Relaxed surfaces of TaO2Na (P-6m2)

Miller indices refer to the conventional cell with roughly a = 2.9 Å, c = 35.0 Å. A slab's termination, or an adsorbate's site, needn't be the most stable one. Unless it was free, the lattice is the bulk crystal's, which may come from another functional.

A (0001) slab (12 Na, 24 O and 12 Ta atoms), relaxed in r2SCAN with the first 38 atoms held:
48
Lattice="2.9362 0 0 0 5.0857 0 0 0 49.9367" pbc="T T F"
O 1.468 0.848 11.679
O 0 3.39 11.679
Na 0 0 13.279
Na 1.468 2.543 13.279
O 1.468 0.848 14.879
O 0 3.39 14.879
Ta 0 1.695 16.194
Ta 1.468 4.238 16.194
O 1.468 0.848 17.509
O 0 3.39 17.509
Na 0 0 19.086
Na 1.468 2.543 19.086
O 0 1.695 20.733
O 1.468 4.238 20.733
Ta 0 0 22.059
Ta 1.468 2.543 22.059
O 0 1.695 23.373
O 1.468 4.238 23.373
Na 1.468 0.848 24.971
Na 0 3.39 24.971
O 0 1.695 26.569
O 1.468 4.238 26.569
Ta 0 0 27.883
Ta 1.468 2.543 27.883
O 0 1.695 29.197
O 1.468 4.238 29.197
Na 1.468 0.848 30.795
Na 0 3.39 30.795
O 0 1.695 32.393
O 1.468 4.238 32.393
Ta 0 0 33.707
Ta 1.468 2.543 33.707
O 0 1.695 35.033
O 1.468 4.238 35.033
Na 0 0 36.68
Na 1.468 2.543 36.68
O 1.468 0.848 38.257
O 0 3.39 38.257
Na 0 5.071 7.602
O 1.468 0.83 9.083
O 0 3.407 9.12
Ta 0 1.702 10.354
Ta 1.468 4.231 10.379
Ta 0 1.688 39.56
Ta 1.468 4.245 39.584
O 1.468 0.864 40.819
O 0 3.373 40.856
Na 1.468 2.528 42.336

A (0001) slab (6 Na, 12 O and 6 Ta atoms), relaxed in r2SCAN with the first 17 atoms held:
24
Lattice="2.9362 0 0 -1.4681 2.5428 0 0 0 48.2891" pbc="T T F"
Na 0 0 13.257
O 1.468 0.848 14.856
Ta 0 1.695 16.171
O 1.468 0.848 17.486
Na 0 0 19.086
O 1.468 0.848 20.685
Ta 0 1.695 22
O 1.468 0.848 23.315
Na 0 0 24.892
O 0 1.695 26.54
Ta 0 0 27.866
O 0 1.695 29.18
Na 1.468 0.848 30.777
O 0 1.695 32.375
Ta 0 0 33.689
O 0 1.695 35.004
Na 1.468 0.848 36.602
Na 0 0 7.42
O 1.468 0.848 9.02
Ta 0 1.695 10.338
O 1.468 0.848 11.654
O 0 1.695 38.187
Ta 0 0 39.514
O 0 1.695 40.658

A (10-10) slab (30 Na, 60 O and 30 Ta atoms), relaxed in r2SCAN with the first 55 atoms held:
120
Lattice="2.9362 0 0 0 35.0367 0 0 0 28.4618" pbc="T T F"
Ta 0 0 11.688
Ta 0 5.824 11.688
Na 0 8.797 11.688
Na 0 14.604 11.688
Na 0 20.433 11.688
Na 0 26.239 11.688
Ta 0 29.213 11.688
O 1.468 1.314 12.536
O 1.468 4.51 12.536
O 1.468 7.15 12.536
Ta 1.468 11.689 12.536
Ta 1.468 17.518 12.536
Ta 1.468 23.347 12.536
O 1.468 27.887 12.536
O 1.468 30.527 12.536
O 1.468 33.722 12.536
Na 0 2.912 13.383
O 0 10.374 13.383
O 0 13.004 13.383
O 0 16.203 13.383
O 0 18.833 13.383
O 0 22.033 13.383
O 0 24.662 13.383
Na 0 32.124 13.383
Ta 1.468 0 14.231
Ta 1.468 5.824 14.231
Na 1.468 8.797 14.231
Na 1.468 14.604 14.231
Na 1.468 20.433 14.231
Na 1.468 26.239 14.231
Ta 1.468 29.213 14.231
O 0 1.314 15.079
O 0 4.51 15.079
O 0 7.15 15.079
Ta 0 11.689 15.079
Ta 0 17.518 15.079
Ta 0 23.347 15.079
O 0 27.887 15.079
O 0 30.527 15.079
O 0 33.722 15.079
Na 1.468 2.912 15.926
O 1.468 10.374 15.926
O 1.468 13.004 15.926
O 1.468 16.203 15.926
O 1.468 18.833 15.926
O 1.468 22.033 15.926
O 1.468 24.662 15.926
Na 1.468 32.124 15.926
Ta 0 0 16.774
Ta 0 5.824 16.774
Na 0 8.797 16.774
Na 0 14.604 16.774
Na 0 20.433 16.774
Na 0 26.239 16.774
Ta 0 29.213 16.774
Ta 1.468 11.68 7.538
Ta 1.468 17.518 7.545
Ta 1.468 23.356 7.538
O 0 10.374 8.26
O 0 12.973 8.273
O 0 16.225 8.275
O 0 18.812 8.275
O 0 22.064 8.273
O 0 24.663 8.26
Na 1.468 8.788 8.897
Na 1.468 14.598 8.903
Na 1.468 20.438 8.903
Na 1.468 26.248 8.897
Ta 1.468 0 9.227
Ta 1.468 5.813 9.229
Ta 1.468 29.224 9.229
O 0 7.175 9.946
O 0 27.861 9.946
O 0 1.292 9.952
O 0 4.519 9.96
Ta 0 11.68 10.005
Ta 0 17.518 10.01
Ta 0 23.357 10.005
O 0 30.518 9.96
O 0 33.745 9.952
Na 1.468 2.918 10.621
Na 1.468 32.119 10.621
O 1.468 10.373 10.83
O 1.468 12.99 10.828
O 1.468 16.212 10.836
O 1.468 18.825 10.836
O 1.468 22.047 10.828
O 1.468 24.663 10.83
O 1.468 1.289 17.625
O 1.468 4.529 17.619
O 1.468 7.112 17.595
Ta 1.468 11.687 17.634
Ta 1.468 17.518 17.631
Ta 1.468 23.349 17.634
O 1.468 27.925 17.595
O 1.468 30.508 17.619
O 1.468 33.747 17.625
O 0 10.41 18.408
O 0 12.987 18.405
O 0 16.226 18.409
O 0 18.81 18.409
O 0 22.049 18.405
O 0 24.627 18.408
Na 0 2.932 18.458
Na 0 32.105 18.458
Na 1.468 14.597 19.215
Na 1.468 20.44 19.215
Ta 1.468 0 19.335
Ta 1.468 5.854 19.323
Ta 1.468 29.183 19.323
Na 1.468 8.873 19.499
Na 1.468 26.164 19.499
O 0 7.136 19.986
O 0 27.9 19.986
O 0 1.297 20.103
O 0 4.559 20.101
O 0 30.478 20.101
O 0 33.74 20.103
Na 1.468 2.953 20.908
Na 1.468 32.084 20.908

A (10-11) slab (30 Na, 60 O and 30 Ta atoms), relaxed in r2SCAN with the first 44 atoms held:
120
Lattice="2.9362 0 0 1.4681 35.1288 0 0 0 27.7909" pbc="T T F"
O 1.468 21.668 11.58
O 2.936 33.388 11.581
O 1.468 0.881 11.771
O 1.468 24.291 11.771
Na 2.936 14.197 11.888
O 1.468 4.069 12.003
O 1.468 6.701 12.194
Na 2.936 20.011 12.31
Na 1.468 31.733 12.311
Ta 1.468 11.229 12.522
Na 2.936 2.414 12.732
Na 2.936 25.802 12.73
Ta 1.468 17.043 12.944
Ta 2.936 28.768 12.945
O 2.936 9.856 13.273
Ta 1.468 22.857 13.366
Ta 2.936 34.577 13.367
O 2.936 12.479 13.463
O 2.936 15.67 13.694
O 1.468 27.384 13.695
Ta 1.468 5.256 13.789
O 2.936 18.293 13.885
O 1.468 30.017 13.886
Na 1.468 8.222 14.004
O 2.936 21.484 14.116
O 1.468 33.204 14.117
O 2.936 0.697 14.307
O 2.936 24.107 14.307
Na 1.468 14.013 14.424
O 2.936 3.884 14.539
O 2.936 6.517 14.73
Na 1.468 19.827 14.846
Na 2.936 31.549 14.847
Ta 2.936 11.045 15.059
Na 1.468 2.23 15.269
Na 1.468 25.618 15.266
Ta 2.936 16.859 15.48
Ta 1.468 28.584 15.482
O 1.468 9.672 15.809
Ta 2.936 22.673 15.902
Ta 1.468 34.393 15.903
O 1.468 12.295 15.999
O 1.468 15.486 16.231
O 2.936 27.2 16.231
Ta 1.468 11.589 7.531
Ta 1.468 17.4 7.966
Ta 2.936 29.036 7.979
O 2.936 10.231 8.156
O 2.936 12.824 8.359
Ta 1.468 23.211 8.391
Ta 2.936 34.929 8.395
Na 1.468 8.59 8.632
O 2.936 16.057 8.601
O 1.468 27.764 8.644
O 1.468 30.312 8.729
Ta 1.468 5.605 8.815
O 2.936 18.638 8.786
O 2.936 21.87 9.027
O 1.468 33.584 9.024
Na 1.468 14.394 9.111
O 2.936 1.036 9.21
O 2.936 24.449 9.208
O 2.936 4.264 9.451
Na 1.468 20.207 9.537
Na 2.936 31.901 9.508
O 2.936 6.913 9.621
Na 1.468 2.616 9.977
Ta 2.936 11.41 9.993
Na 1.468 25.986 9.974
Ta 2.936 17.224 10.425
Ta 1.468 28.946 10.435
O 1.468 10.049 10.717
Ta 2.936 23.036 10.85
O 1.468 12.653 10.913
Ta 1.468 34.755 10.854
O 1.468 15.862 11.155
O 2.936 27.582 11.167
Ta 2.936 5.441 11.278
O 1.468 18.468 11.342
O 2.936 30.199 11.334
Na 2.936 8.425 11.411
Ta 2.936 5.066 16.313
O 1.468 18.084 16.424
O 2.936 29.805 16.428
Na 2.936 8.025 16.636
O 1.468 21.322 16.658
O 2.936 33.042 16.658
O 1.468 0.487 16.845
O 1.468 23.897 16.838
Na 2.936 13.828 16.944
O 1.468 3.715 17.067
O 1.468 6.289 17.23
Na 2.936 19.646 17.373
Na 1.468 31.357 17.38
Ta 1.468 10.862 17.61
Na 2.936 2.068 17.795
Na 2.936 25.43 17.781
Ta 1.468 16.669 18.029
Ta 2.936 28.377 18.03
O 2.936 9.539 18.311
O 2.936 12.107 18.466
Ta 1.468 22.496 18.454
Ta 2.936 34.21 18.458
O 2.936 15.327 18.71
O 1.468 27.014 18.671
Ta 1.468 4.92 18.86
O 2.936 17.908 18.892
O 1.468 29.609 18.895
O 2.936 21.149 19.129
O 1.468 32.86 19.133
O 2.936 0.319 19.316
Na 1.468 7.927 19.317
O 2.936 23.739 19.305
Na 1.468 13.647 19.391
O 2.936 3.575 19.548
O 2.936 6.155 19.615
Na 1.468 19.476 19.829
Na 2.936 31.163 19.838
Na 1.468 1.917 20.24
Na 1.468 25.25 20.29
